Relaxed point defects in TiSn7O16 (Immm)

Each is one defect in a periodic cell, named by the atoms that it adds and removes. Nearby atoms may have rearranged, and its site needn't be the most stable one. Unless it was free, the lattice is the bulk crystal's, which may come from another functional.

V in place of one Sn atom (O64Sn27Ti4V, charge +1), loosely relaxed in r2SCAN:
96
Lattice="-6.7002 6.7077 0 6.7002 6.7077 0 0 0 -12.6912" pbc="T T T"
O -1.301 3.298 -12.672
O 1.301 3.297 -12.673
O -4.742 6.71 -12.671
O -2.019 6.704 -12.677
Ti -0.002 6.703 -12.686
O 2.02 6.705 -12.679
O 4.743 6.71 -12.671
Sn -3.35 10.059 -12.684
O -1.3 10.109 -12.667
O 1.299 10.111 -12.668
Sn 3.349 10.06 -12.683
O 0.001 5.435 -11.182
O 0.001 7.961 -11.174
Sn 0 3.377 -11.093
O -3.369 4.66 -11.089
O 3.37 4.66 -11.088
Sn -3.377 6.706 -11.109
Sn 3.375 6.706 -11.111
O -3.366 8.752 -11.089
O 3.365 8.752 -11.088
Sn 0 10.008 -11.092
O 0 1.222 -10.983
O -0.001 12.166 -10.947
V -0.002 13.387 -9.652
Sn -3.349 3.352 -9.483
O -1.307 3.39 -9.523
O 1.307 3.389 -9.523
Sn 3.348 3.352 -9.483
O -4.757 6.707 -9.529
O -2.078 6.704 -9.516
Sn 0.001 6.691 -9.531
O 2.08 6.703 -9.516
O 4.757 6.707 -9.529
O -1.308 10.019 -9.521
O 1.308 10.02 -9.521
O 0 1.256 -8.081
O -0.001 12.173 -8.104
Sn 0 3.319 -7.927
O -3.37 4.634 -7.861
O 3.372 4.635 -7.862
O 0 5.387 -7.941
Sn -3.382 6.708 -7.928
Sn 3.381 6.708 -7.926
O 0.001 8.013 -7.948
O -3.372 8.78 -7.859
O 3.372 8.779 -7.86
Sn 0 10.082 -7.929
Sn 0.001 0.017 -6.423
O -1.346 3.333 -6.357
O 1.347 3.333 -6.357
Ti -3.346 3.356 -6.351
Ti 3.346 3.354 -6.351
O -4.675 6.704 -6.355
O -2.048 6.707 -6.358
Sn 0 6.705 -6.351
O 2.048 6.706 -6.356
O 4.676 6.704 -6.355
O -1.345 10.086 -6.364
O 1.345 10.087 -6.364
O 0 1.304 -4.783
Sn 0 3.353 -4.779
O -3.343 4.63 -4.837
O 3.344 4.631 -4.837
Sn -3.346 6.707 -4.775
Sn 3.347 6.707 -4.775
O 0.001 8.02 -4.751
O -3.342 8.783 -4.838
O 3.342 8.783 -4.838
Sn 0 10.07 -4.785
O 0 12.117 -4.798
O 0.001 5.402 -4.745
O -1.301 3.338 -3.164
O 1.3 3.337 -3.164
O -4.658 6.707 -3.168
O -2.048 6.708 -3.169
O 2.049 6.708 -3.169
O 4.659 6.707 -3.168
Sn -3.349 10.061 -3.204
O -1.299 10.084 -3.168
O 1.299 10.084 -3.168
Sn 3.349 10.059 -3.204
Sn 0 13.405 -3.196
Sn 0 6.717 -3.147
Sn 0 3.375 -1.573
O -3.345 4.657 -1.587
O 3.346 4.657 -1.586
Sn -3.346 6.706 -1.567
Sn 3.347 6.706 -1.567
O -3.343 8.755 -1.588
O 3.343 8.755 -1.587
Sn 0 10.056 -1.572
O 0 1.268 -1.503
O 0 5.434 -1.501
O 0 7.988 -1.497
O 0 12.154 -1.496
Ti 0 0.029 -0.08

V in place of one Sn atom (O64Sn27Ti4V, charge -1, atomic moments summing to 1.9 μB), loosely relaxed in r2SCAN:
96
Lattice="-6.7002 6.7077 0 6.7002 6.7077 0 0 0 -12.6912" pbc="T T T"
O -2.011 6.706 -12.681
Ti 0 6.707 -12.687
O 2.011 6.706 -12.682
Ti 0 0 -12.565
O 0.001 1.28 -11.159
O 0.001 5.427 -11.181
O 0 7.986 -11.182
O 0.001 12.134 -11.158
Sn 0 3.34 -11.111
O -3.358 4.655 -11.095
O 3.358 4.655 -11.095
Sn -3.39 6.706 -11.105
Sn 3.389 6.706 -11.105
O -3.358 8.757 -11.096
O 3.358 8.757 -11.095
Sn 0 10.075 -11.11
Sn -3.35 3.352 -9.492
O -1.308 3.386 -9.522
O 1.308 3.386 -9.522
O -4.706 6.707 -9.527
O -2.059 6.707 -9.517
Sn 0 6.707 -9.544
O 2.06 6.707 -9.516
O 4.707 6.707 -9.528
V 6.699 6.707 -9.546
O -1.308 10.027 -9.522
O 1.308 10.027 -9.521
Sn -3.35 10.059 -9.492
O -0.001 1.287 -7.975
O -0.001 12.126 -7.975
Sn 0 3.311 -7.925
O -3.362 4.628 -7.857
O 3.363 4.628 -7.857
O 0 5.387 -7.946
Sn -3.4 6.706 -7.942
Sn 3.401 6.707 -7.942
O 0 8.026 -7.945
O -3.362 8.784 -7.857
O 3.363 8.785 -7.857
Sn 0 10.103 -7.926
Ti -3.349 3.352 -6.354
Ti 3.351 3.353 -6.354
O -2.047 6.706 -6.367
Sn 0 6.706 -6.36
O 2.047 6.707 -6.367
Sn 0 13.414 -6.385
O -1.351 3.352 -6.346
O 1.351 3.352 -6.346
O -4.659 6.706 -6.333
O 4.659 6.706 -6.332
O -1.351 10.062 -6.346
O 1.351 10.061 -6.346
O 0 1.298 -4.75
Sn 0 3.344 -4.78
O -3.342 4.63 -4.837
O 3.342 4.63 -4.837
O 0 5.402 -4.753
Sn -3.339 6.706 -4.774
Sn 3.339 6.706 -4.774
O 0 8.01 -4.753
O -3.342 8.783 -4.838
O 3.342 8.783 -4.838
Sn 0.001 10.069 -4.78
O 0.001 12.114 -4.751
Sn -3.35 3.352 -3.208
O -1.303 3.358 -3.178
O 1.304 3.358 -3.178
O -4.641 6.707 -3.18
O -2.044 6.706 -3.169
O 2.045 6.707 -3.169
O 4.642 6.707 -3.18
Sn -3.35 10.059 -3.207
O -1.303 10.054 -3.178
O 1.304 10.054 -3.178
Sn 0 6.706 -3.138
Sn 0.001 13.413 -3.123
Sn 0 3.327 -1.575
O -3.351 4.655 -1.602
O 3.351 4.655 -1.602
Sn -3.359 6.706 -1.565
Sn 3.359 6.706 -1.565
O -3.351 8.757 -1.601
O 3.351 8.757 -1.601
Sn 0 10.087 -1.576
O 0 1.276 -1.51
O 0 5.421 -1.507
O 0 7.992 -1.507
O 0 12.137 -1.511
O -1.314 3.36 0
O 1.313 3.36 0
Sn 3.35 3.353 0
O -4.7 6.706 0
O 4.7 6.706 0
O -1.313 10.054 0
O 1.313 10.054 0
Sn 3.35 10.06 0.001

V in place of one Sn atom (O64Sn27Ti4V, atomic moments summing to 0.9 μB), relaxed in r2SCAN:
96
Lattice="-6.7002 6.7077 0 6.7002 6.7077 0 0 0 -12.6912" pbc="T T T"
O 0.021 1.28 -11.186
O 3.352 4.613 -11.184
O 0.02 5.426 -11.187
O -0.016 7.987 -11.186
O -3.348 8.8 -11.183
O -0.017 12.134 -11.187
Sn 0.037 3.353 -11.126
O -3.348 4.667 -11.1
Sn -3.348 6.736 -11.135
Sn 3.352 6.678 -11.136
O 3.352 8.747 -11.099
Sn -0.035 10.06 -11.126
Sn -6.697 6.706 -9.555
Sn 0.003 6.706 -9.555
Sn -3.348 3.353 -9.5
O -1.291 3.353 -9.533
O 1.311 3.353 -9.52
O -4.647 6.731 -9.529
O -2.047 6.731 -9.53
O 2.053 6.681 -9.529
O 4.653 6.681 -9.53
Sn -3.347 10.059 -9.525
O -1.306 10.061 -9.519
O 1.296 10.061 -9.535
O -0.007 1.302 -7.948
Sn -0.003 3.352 -7.92
O -3.348 4.633 -7.863
O 3.353 4.624 -7.868
O -0.007 5.403 -7.948
Sn -3.347 6.712 -7.926
Sn 3.353 6.699 -7.926
O 0.012 8.01 -7.949
O -3.347 8.788 -7.868
O 3.352 8.779 -7.864
Sn 0.009 10.06 -7.92
O 0.012 12.11 -7.949
Ti -3.348 3.352 -6.347
O -1.351 3.352 -6.347
O 1.346 3.352 -6.347
Sn -6.697 6.706 -6.347
O -4.658 6.712 -6.347
O -2.036 6.712 -6.347
Sn 0.003 6.706 -6.347
O 2.042 6.7 -6.347
O 4.665 6.7 -6.347
Ti -3.347 10.06 -6.347
O -1.34 10.06 -6.347
O 1.356 10.06 -6.347
Sn -0.003 3.352 -4.775
O -3.348 4.633 -4.831
O 3.353 4.624 -4.826
Sn -3.347 6.712 -4.768
Sn 3.353 6.699 -4.768
O -3.348 8.788 -4.826
O 3.352 8.78 -4.831
Sn 0.009 10.06 -4.774
O -0.007 1.302 -4.745
O -0.007 5.402 -4.746
O 0.012 8.01 -4.745
O 0.012 12.11 -4.746
Sn -3.348 3.353 -3.194
O -1.291 3.353 -3.161
O 1.311 3.353 -3.174
O -4.648 6.731 -3.166
O -2.047 6.731 -3.164
O 2.053 6.681 -3.165
O 4.653 6.68 -3.164
Sn -3.347 10.06 -3.169
O -1.306 10.061 -3.175
O 1.296 10.06 -3.159
Sn -6.697 6.706 -3.139
Sn 0.003 6.705 -3.139
Sn 0.037 3.352 -1.568
O -3.348 4.667 -1.595
Sn -3.348 6.736 -1.559
Sn 3.352 6.678 -1.559
O 3.352 8.747 -1.595
Sn -0.035 10.06 -1.568
O 0.021 1.28 -1.508
O 3.352 4.613 -1.51
O 0.02 5.425 -1.508
O -0.016 7.987 -1.508
O -3.349 8.8 -1.512
O -0.017 12.134 -1.508
Sn -3.348 3.353 -0.002
O -1.28 3.353 -0.002
O 1.414 3.353 -0.001
V 3.35 3.354 -0.002
Ti -6.698 6.706 -0.002
O -4.705 6.686 -0.002
O -1.992 6.687 -0.002
Ti 0.001 6.707 -0.002
O 1.995 6.727 -0.002
O 4.709 6.728 -0.002
O -1.411 10.06 -0.002
O 1.284 10.061 -0.001

Pt in place of one Sn atom (O64PtSn27Ti4), loosely relaxed in r2SCAN:
96
Lattice="-6.7002 6.7077 0 6.7002 6.7077 0 0 0 -12.6912" pbc="T T T"
Ti -6.698 6.708 -12.69
O -4.7 6.708 -12.689
O -2.002 6.708 -12.688
Ti -0.002 6.708 -12.689
O 1.999 6.709 -12.688
O 4.7 6.708 -12.688
O 0.012 1.276 -11.174
O -0.013 5.432 -11.175
O -0.013 7.983 -11.174
O 0.012 12.14 -11.175
Sn -0.001 3.354 -11.114
O -3.351 4.66 -11.104
O 3.349 4.656 -11.088
Sn -3.351 6.708 -11.115
Sn 3.35 6.708 -11.115
O -3.35 8.756 -11.104
O 3.35 8.76 -11.087
Sn 0 10.062 -11.113
O 1.302 3.349 -9.519
Sn -3.35 3.38 -9.491
O -1.302 3.358 -9.519
Sn -6.687 6.707 -9.54
O -4.629 6.708 -9.496
O -2.073 6.706 -9.496
Sn -0.015 6.707 -9.54
O 2.044 6.708 -9.513
O 4.655 6.707 -9.513
Sn -3.351 10.037 -9.491
O -1.303 10.057 -9.518
O 1.302 10.065 -9.518
O -0.007 1.306 -7.944
Sn -0.001 3.353 -7.916
O 3.349 4.603 -7.855
O -3.351 4.679 -7.859
O 0.008 5.4 -7.944
Pt -3.351 6.706 -7.914
Sn 3.349 6.708 -7.923
O 0.006 8.014 -7.944
O -3.35 8.735 -7.858
O 3.349 8.812 -7.855
Sn 0 10.062 -7.916
O -0.008 12.108 -7.944
Sn -6.687 6.707 -6.356
O -4.633 6.708 -6.365
O -2.068 6.707 -6.366
Sn -0.014 6.707 -6.356
O 2.034 6.708 -6.352
O 4.665 6.708 -6.353
Ti -3.35 10.033 -6.351
O 1.347 3.347 -6.346
Ti -3.351 3.378 -6.348
O -1.348 3.359 -6.345
O -1.349 10.055 -6.346
O 1.348 10.067 -6.345
O 0.019 1.3 -4.754
Sn 0 3.354 -4.778
O -3.351 4.632 -4.829
O 3.35 4.629 -4.843
O -0.019 5.407 -4.754
Sn -3.35 6.707 -4.768
Sn 3.35 6.706 -4.777
O -0.02 8.008 -4.754
O -3.35 8.783 -4.829
O 3.35 8.785 -4.843
Sn -0.001 10.061 -4.778
O 0.018 12.114 -4.754
O -1.302 3.345 -3.174
O 1.3 3.363 -3.174
Sn 3.349 3.363 -3.207
O -4.652 6.707 -3.172
O -2.048 6.707 -3.172
O 2.047 6.708 -3.177
O 4.653 6.708 -3.177
O -1.301 10.07 -3.174
O 1.3 10.052 -3.175
Sn 3.349 10.054 -3.207
Sn 0.001 -0.001 -3.142
Sn -0.001 6.707 -3.143
Sn -0.001 3.354 -1.576
O -3.351 4.654 -1.6
O 3.35 4.663 -1.6
Sn -3.35 6.708 -1.567
Sn 3.35 6.708 -1.57
O -3.351 8.761 -1.601
O 3.35 8.753 -1.6
Sn 0 10.061 -1.577
O 0.002 1.278 -1.509
O -0.003 5.43 -1.509
O -0.004 7.985 -1.509
O 0.002 12.137 -1.509
O -1.311 3.347 0
O 1.31 3.36 0
Sn 3.349 3.361 -0.002
O -1.311 10.068 0
O 1.31 10.054 0
Sn 3.349 10.055 -0.001

Pt in place of one Sn atom (O64PtSn27Ti4, charge +2, atomic moments summing to 1.8 μB), loosely relaxed in r2SCAN:
96
Lattice="-6.7002 6.7077 0 6.7002 6.7077 0 0 0 -12.6912" pbc="T T T"
O -1.298 3.313 -12.666
O 1.307 3.312 -12.666
Sn -3.345 3.353 -12.679
O -4.723 6.707 -12.67
O -2.001 6.707 -12.687
O 2.007 6.707 -12.688
O 4.727 6.707 -12.669
Sn -3.345 10.061 -12.679
O -1.298 10.102 -12.666
O 1.307 10.103 -12.666
O 0.003 5.442 -11.167
O 0.003 7.973 -11.167
O 0.003 1.234 -11.101
Sn 0.005 3.391 -11.095
O -3.362 4.663 -11.076
O 3.367 4.663 -11.076
Sn -3.339 6.707 -11.133
Sn 3.344 6.707 -11.132
O -3.363 8.751 -11.076
O 3.367 8.751 -11.076
Sn 0.005 10.024 -11.095
O 0.003 12.181 -11.1
Pt -6.697 6.708 -9.558
O -1.296 3.345 -9.51
O 1.305 3.345 -9.509
Sn -3.346 3.353 -9.472
O -4.735 6.707 -9.517
O -2.087 6.707 -9.512
Sn 0.003 6.707 -9.542
O 2.092 6.707 -9.51
O 4.741 6.708 -9.518
Sn -3.346 10.061 -9.472
O -1.296 10.069 -9.511
O 1.305 10.07 -9.509
O 0.002 1.254 -8.014
O 0.002 12.16 -8.015
Sn 0.003 3.38 -7.917
O -3.357 4.639 -7.853
O 3.366 4.639 -7.853
O 0.002 5.415 -7.945
Sn -3.332 6.707 -7.894
Sn 3.343 6.707 -7.894
O 0.002 8 -7.945
O -3.357 8.776 -7.853
O 3.366 8.776 -7.853
Sn 0.003 10.034 -7.918
O -1.338 3.322 -6.356
O 1.345 3.322 -6.358
O -1.337 10.092 -6.356
O 1.345 10.092 -6.359
Ti -3.346 3.354 -6.33
Sn -6.695 6.707 -6.322
O -4.668 6.707 -6.35
O -2.032 6.707 -6.33
Sn 0.005 6.707 -6.334
O 2.042 6.707 -6.331
O 4.678 6.707 -6.348
Ti -3.346 10.061 -6.33
O 0.006 1.31 -4.752
Sn 0.006 3.359 -4.768
O -3.341 4.63 -4.834
O 3.346 4.63 -4.835
Sn -3.342 6.707 -4.759
Sn 3.351 6.707 -4.759
O -3.341 8.784 -4.835
O 3.346 8.785 -4.835
Sn 0.006 10.056 -4.768
O 0.006 12.105 -4.752
O 0.005 5.4 -4.743
O 0.005 8.015 -4.743
O -1.298 3.345 -3.164
O 1.307 3.345 -3.162
Sn -3.345 3.353 -3.192
Sn -6.695 6.707 -3.159
O -4.652 6.707 -3.163
O -2.041 6.707 -3.166
O 2.051 6.707 -3.166
O 4.662 6.707 -3.164
Sn -3.345 10.061 -3.192
O -1.298 10.07 -3.164
O 1.307 10.069 -3.162
Sn 0.005 6.707 -3.139
Sn 0.004 3.368 -1.57
O -3.34 4.66 -1.58
O 3.351 4.66 -1.58
Sn -3.339 6.707 -1.569
Sn 3.349 6.707 -1.569
O -3.34 8.755 -1.581
O 3.351 8.755 -1.58
Sn 0.004 10.047 -1.57
O 0.003 1.278 -1.506
O 0.003 5.43 -1.496
O 0.003 7.984 -1.496
O 0.003 12.137 -1.506
Ti -6.698 6.707 -0.083
Ti 0.004 6.707 -0.006

Pt in place of one Sn atom (O64PtSn27Ti4, charge -2), loosely relaxed in r2SCAN:
96
Lattice="-6.7002 6.7077 0 6.7002 6.7077 0 0 0 -12.6912" pbc="T T T"
Ti -6.694 6.712 -12.687
O -4.695 6.712 -12.689
Ti -0.003 6.712 -12.682
O 0.008 1.291 -11.177
O -0.006 5.427 -11.175
O -0.006 8 -11.176
O 0.009 12.137 -11.176
Sn -0.004 3.362 -11.11
O -3.351 4.653 -11.09
O 3.351 4.671 -11.11
Sn -3.347 6.718 -11.103
Sn 3.352 6.719 -11.124
O -3.351 8.78 -11.092
O 3.352 8.762 -11.112
Sn -0.004 10.067 -11.111
O -1.298 3.349 -9.518
O 1.296 3.369 -9.52
Sn 3.349 3.393 -9.481
Sn -6.68 6.717 -9.545
O -4.646 6.712 -9.529
O -2.049 6.712 -9.531
Sn -0.017 6.717 -9.545
O 2.038 6.714 -9.543
O 4.666 6.714 -9.543
Sn 3.349 10.039 -9.481
O -1.297 10.079 -9.519
O 1.296 10.058 -9.521
O -0.004 1.315 -7.945
Sn 0.002 3.363 -7.907
O 3.348 4.701 -7.906
O 0.003 5.409 -7.944
Pt -3.351 6.714 -7.94
Sn 3.349 6.716 -7.92
O 0.004 8.024 -7.945
O 3.348 8.731 -7.907
Sn 0.002 10.071 -7.908
O -0.003 12.118 -7.945
O -3.349 4.512 -7.846
O -3.348 8.916 -7.849
Ti -3.347 3.395 -6.369
O -2.053 6.712 -6.354
Sn -0.022 6.718 -6.352
Ti -3.347 10.034 -6.37
O -1.336 3.347 -6.338
O 1.337 3.371 -6.337
Sn -6.682 6.718 -6.347
O -4.66 6.712 -6.345
O 2.019 6.714 -6.337
O 4.68 6.713 -6.337
O -1.336 10.081 -6.338
O 1.336 10.058 -6.337
Sn 0.001 3.363 -4.778
O -3.35 4.646 -4.799
O 3.351 4.668 -4.807
Sn -3.355 6.714 -4.786
Sn 3.35 6.715 -4.772
O -3.35 8.782 -4.8
O 3.35 8.76 -4.808
Sn 0.001 10.071 -4.777
O 0.007 1.312 -4.737
O -0.013 5.414 -4.742
O -0.013 8.018 -4.742
O 0.007 12.12 -4.737
O -1.299 3.35 -3.171
O 1.298 3.363 -3.169
Sn 3.349 3.377 -3.22
O -4.653 6.714 -3.166
O -2.053 6.713 -3.171
O 2.045 6.714 -3.157
O 4.657 6.714 -3.152
Sn 3.349 10.05 -3.22
O -1.299 10.075 -3.171
O 1.298 10.062 -3.169
Sn 0.002 0.01 -3.138
Sn -0.004 6.717 -3.138
Sn -0.003 3.364 -1.578
O -3.352 4.662 -1.603
O 3.349 4.665 -1.592
Sn -3.349 6.717 -1.573
Sn 3.349 6.717 -1.566
O -3.352 8.77 -1.6
O 3.35 8.766 -1.59
Sn -0.003 10.064 -1.577
O 0.005 1.291 -1.513
O -0.006 5.428 -1.527
O -0.007 7.999 -1.525
O 0.005 12.137 -1.516
Sn -3.354 3.373 -0.002
O -1.313 3.358 -0.001
O 1.307 3.361 0.001
Sn 3.346 3.358 -0.002
O -2.011 6.712 0.001
O 2.004 6.713 -0.002
O 4.705 6.712 -0.002
O -1.313 10.07 -0.001
O 1.308 10.066 0

Pt in place of one Sn atom (O64PtSn27Ti4, charge +1, atomic moments summing to 0.9 μB), loosely relaxed in r2SCAN:
96
Lattice="-6.7002 6.7077 0 6.7002 6.7077 0 0 0 -12.6912" pbc="T T T"
O -4.701 6.708 -12.688
O -2 6.708 -12.688
O 1.999 6.708 -12.689
O 4.7 6.707 -12.689
O 0.014 1.275 -11.169
O -0.015 5.432 -11.169
O -0.015 7.983 -11.169
O 0.014 12.14 -11.169
Sn 0 3.354 -11.115
O -3.35 4.663 -11.101
O 3.349 4.657 -11.085
Sn -3.35 6.707 -11.126
Sn 3.35 6.707 -11.119
O -3.35 8.752 -11.101
O 3.35 8.758 -11.085
Sn 0 10.061 -11.115
O 1.305 3.339 -9.513
Sn -3.351 3.376 -9.5
O -1.306 3.368 -9.513
O -4.622 6.708 -9.48
O -2.079 6.708 -9.48
Sn 0.001 6.707 -9.545
O 2.051 6.708 -9.507
O 4.648 6.707 -9.507
Sn 6.699 6.707 -9.544
Sn -3.35 10.039 -9.5
O -1.306 10.047 -9.513
O 1.305 10.076 -9.513
O -0.005 1.306 -7.944
Sn 0 3.354 -7.919
O -3.351 4.741 -7.876
O 0.004 5.402 -7.944
Pt -3.351 6.707 -7.925
Sn 3.35 6.707 -7.925
O 0.004 8.013 -7.944
O -3.35 8.675 -7.876
Sn 0 10.061 -7.919
O -0.004 12.11 -7.944
O 3.349 4.578 -7.848
O 3.35 8.837 -7.848
O 1.357 3.341 -6.352
O -1.357 3.366 -6.352
Sn -6.699 6.707 -6.359
O -4.624 6.708 -6.387
O -2.077 6.707 -6.387
Sn -0.002 6.707 -6.36
O 2.044 6.708 -6.351
O 4.656 6.707 -6.352
O -1.357 10.049 -6.352
O 1.357 10.073 -6.352
Ti 3.35 3.38 -6.298
Ti 3.35 10.034 -6.298
O 0.02 1.301 -4.765
Sn -0.001 3.354 -4.777
O -3.351 4.638 -4.83
O 3.35 4.624 -4.837
O -0.021 5.407 -4.765
Sn -3.35 6.707 -4.762
Sn 3.35 6.707 -4.771
O -0.022 8.008 -4.765
O -3.35 8.777 -4.83
O 3.35 8.791 -4.837
Sn -0.001 10.061 -4.777
O 0.02 12.114 -4.765
O -1.304 3.345 -3.179
Sn -3.351 3.37 -3.188
O 1.302 3.363 -3.179
O -4.652 6.708 -3.175
O -2.048 6.707 -3.175
O 2.047 6.708 -3.185
O 4.653 6.707 -3.185
Sn -3.351 10.045 -3.188
O -1.304 10.07 -3.179
O 1.302 10.052 -3.179
Sn -6.699 6.707 -3.146
Sn -0.002 6.707 -3.146
Sn -0.001 3.354 -1.577
O -3.351 4.66 -1.589
O 3.35 4.661 -1.604
Sn -3.35 6.707 -1.566
Sn 3.35 6.707 -1.572
O -3.351 8.755 -1.589
O 3.35 8.754 -1.604
Sn -0.001 10.061 -1.576
O 0.002 1.277 -1.513
O -0.003 5.43 -1.513
O -0.003 7.985 -1.513
O 0.002 12.138 -1.513
Ti -0.001 0 -0.006
O -1.312 3.345 0.001
O 1.311 3.362 0.001
Sn 3.349 3.365 0.001
Ti 0.001 6.707 -0.006
O -1.312 10.07 0.001
O 1.311 10.053 0.001
Sn 3.349 10.05 0.001

Pt in place of one Sn atom (O64PtSn27Ti4, charge -1, atomic moments summing to 0.9 μB), loosely relaxed in r2SCAN:
96
Lattice="-6.7002 6.7077 0 6.7002 6.7077 0 0 0 -12.6912" pbc="T T T"
O -1.309 3.348 -12.689
O 1.311 3.358 -12.689
Ti -6.695 6.708 -12.687
O -4.696 6.709 -12.685
O -2.007 6.709 -12.686
Ti -0.001 6.708 -12.684
O 2.006 6.709 -12.687
O 4.704 6.708 -12.688
O -1.309 10.069 -12.688
O 1.311 10.057 -12.689
O 0.014 1.278 -11.175
O -0.01 5.428 -11.171
O -0.011 7.989 -11.171
O 0.014 12.139 -11.175
Sn 0.001 3.358 -11.11
O -3.351 4.655 -11.097
O 3.352 4.658 -11.095
Sn -3.346 6.708 -11.106
Sn 3.351 6.709 -11.115
O -3.35 8.762 -11.096
O 3.353 8.759 -11.095
Sn 0.001 10.059 -11.109
O 1.301 3.35 -9.519
Sn -3.349 3.361 -9.48
O -1.298 3.356 -9.518
Sn -6.682 6.708 -9.537
O -4.633 6.709 -9.503
O -2.064 6.707 -9.502
Sn -0.014 6.708 -9.54
O 2.043 6.709 -9.525
O 4.664 6.708 -9.528
Sn -3.349 10.058 -9.479
O -1.298 10.062 -9.518
O 1.301 10.066 -9.519
O -0.007 1.308 -7.945
Sn 0.002 3.355 -7.909
O -3.349 4.636 -7.857
O 3.351 4.637 -7.881
O 0.009 5.403 -7.942
Pt -3.349 6.708 -7.917
Sn 3.353 6.708 -7.922
O 0.007 8.014 -7.942
O -3.348 8.78 -7.857
O 3.351 8.78 -7.882
Sn 0.002 10.062 -7.909
O -0.006 12.109 -7.944
Ti -3.348 3.399 -6.356
Sn -6.684 6.709 -6.353
O -4.642 6.709 -6.356
O -2.063 6.708 -6.361
Sn -0.015 6.708 -6.351
Ti -3.347 10.017 -6.357
O 1.342 3.348 -6.341
O -1.339 3.359 -6.341
O 2.03 6.709 -6.348
O 4.673 6.708 -6.346
O -1.339 10.058 -6.341
O 1.342 10.067 -6.341
Sn 0.002 3.355 -4.778
O -3.351 4.642 -4.805
O 3.351 4.645 -4.826
Sn -3.352 6.708 -4.768
Sn 3.351 6.708 -4.774
O -3.35 8.775 -4.805
O 3.352 8.772 -4.827
Sn 0.002 10.062 -4.778
O 0.018 1.301 -4.745
O -0.017 5.407 -4.748
O -0.018 8.01 -4.747
O 0.019 12.116 -4.745
O -1.298 3.342 -3.169
O 1.3 3.361 -3.168
Sn 3.352 3.371 -3.215
O -4.655 6.708 -3.161
O -2.048 6.708 -3.167
O 2.047 6.709 -3.166
O 4.66 6.708 -3.162
Sn 3.351 10.046 -3.215
O -1.297 10.075 -3.169
O 1.3 10.055 -3.168
Sn -6.698 6.708 -3.137
Sn -0.001 6.708 -3.14
Sn 0 3.36 -1.576
O -3.35 4.653 -1.599
O 3.352 4.662 -1.592
Sn -3.346 6.708 -1.568
Sn 3.35 6.709 -1.568
O -3.349 8.764 -1.599
O 3.353 8.756 -1.593
Sn 0.001 10.057 -1.576
O 0.005 1.28 -1.503
O -0.004 5.428 -1.514
O -0.004 7.988 -1.514
O 0.006 12.136 -1.502
Sn -3.349 3.355 0
Sn 3.351 3.355 0

W in place of one Sn atom (O64Sn27Ti4W), loosely relaxed in r2SCAN:
96
Lattice="-6.7002 6.7077 0 6.7002 6.7077 0 0 0 -12.6912" pbc="T T T"
Sn -3.35 3.358 -12.683
O -1.314 3.373 -12.682
O 1.315 3.374 -12.683
Sn 3.351 3.359 -12.683
O -4.701 6.711 -12.653
O 4.701 6.711 -12.652
O -1.314 10.049 -12.682
O 1.315 10.048 -12.683
Ti 0 0.003 -12.565
O 0.001 5.46 -11.167
O 0 7.96 -11.168
O 0.002 1.358 -11.108
Sn 0.001 3.418 -11.102
O -3.365 4.668 -11.078
O 3.365 4.668 -11.077
Sn -3.332 6.711 -11.127
Sn 3.329 6.711 -11.129
O -3.364 8.756 -11.079
O 3.365 8.755 -11.078
Sn 0.001 10.003 -11.102
O 0.002 12.063 -11.106
W -0.001 0.002 -9.636
Sn -3.35 3.359 -9.475
O -1.311 3.401 -9.503
O 1.311 3.401 -9.503
Sn 3.35 3.357 -9.475
O -4.747 6.711 -9.536
O -2.077 6.711 -9.505
Sn 0 6.711 -9.532
O 2.078 6.711 -9.505
O 4.747 6.711 -9.536
O -1.311 10.019 -9.503
O 1.311 10.019 -9.503
O -0.001 1.265 -8.034
O -0.001 12.157 -8.036
Sn 0 3.338 -7.92
O -3.376 4.646 -7.851
O 3.376 4.646 -7.852
O 0 5.405 -7.936
Sn -3.367 6.712 -7.913
Sn 3.365 6.712 -7.91
O 0 8.016 -7.937
O -3.376 8.778 -7.85
O 3.376 8.777 -7.852
Sn 0 10.083 -7.919
Sn 0.001 0.003 -6.358
O -1.348 3.342 -6.347
O 1.347 3.342 -6.348
Ti -3.349 3.358 -6.334
Ti 3.35 3.359 -6.334
O -4.664 6.71 -6.345
O -2.042 6.71 -6.347
Sn 0 6.711 -6.341
O 2.041 6.711 -6.346
O 4.666 6.71 -6.345
O -1.347 10.082 -6.348
O 1.346 10.082 -6.348
Sn 0.001 3.349 -4.773
O -3.34 4.636 -4.835
O 3.339 4.635 -4.834
Sn -3.343 6.711 -4.764
Sn 3.343 6.711 -4.764
O -3.34 8.787 -4.837
O 3.34 8.787 -4.835
Sn 0.001 10.073 -4.773
O 0 1.303 -4.748
O 0 5.404 -4.747
O -0.001 8.018 -4.747
O 0 12.12 -4.748
Sn -3.35 3.357 -3.199
O -1.304 3.357 -3.173
O 1.304 3.357 -3.173
Sn 3.351 3.357 -3.198
O -4.646 6.713 -3.179
O -2.047 6.712 -3.161
O 2.048 6.712 -3.161
O 4.647 6.712 -3.18
O -1.304 10.063 -3.173
O 1.305 10.062 -3.173
Sn 0 0.004 -3.113
Sn 0 6.712 -3.139
Sn 0 3.319 -1.569
O -3.361 4.663 -1.592
O 3.363 4.663 -1.592
Sn -3.375 6.711 -1.565
Sn 3.375 6.711 -1.564
O -3.361 8.759 -1.591
O 3.362 8.759 -1.591
Sn 0 10.103 -1.57
O -0.001 1.27 -1.494
O -0.001 5.42 -1.509
O -0.001 8.001 -1.507
O 0 12.15 -1.499
O -2.001 6.71 -0.009
Ti -0.001 6.711 -0.038
O 2 6.711 -0.01
